Relaxed structures from a DFT study of the gas-phase protolysis Pt(CH3)3Cp + CH3OH → Pt(CH3O)(CH3)2Cp + CH4

They can include metastable forms and fragments. Learned potentials proposed many of the starting structures.

A free molecule (8 C, 14 H, 1 O and 1 Pt atoms, singlet), relaxed in ωB97X-D3(BJ):
24
pbc="F F F"
Pt -0.152 0.229 -0.014
C -1.262 1.721 -0.868
H -1.21 1.586 -1.956
H -2.305 1.61 -0.537
H -0.888 2.714 -0.582
C 1.426 1.208 -0.854
H 1.263 1.257 -1.939
H 2.341 0.631 -0.647
H 1.528 2.221 -0.441
C 0.496 -1.693 -2.031
H 1.562 -1.387 -1.981
H 0.311 -2.077 -3.052
H 0.36 -2.541 -1.327
O -0.39 -0.636 -1.796
C 0.819 -0.08 2.006
H 1.827 0.297 2.177
C 0.48 -1.381 1.559
H 1.174 -2.194 1.351
C -0.958 -1.444 1.462
H -1.532 -2.305 1.119
C -1.492 -0.2 1.845
H -2.548 0.067 1.865
C -0.389 0.688 2.133
H -0.463 1.707 2.508
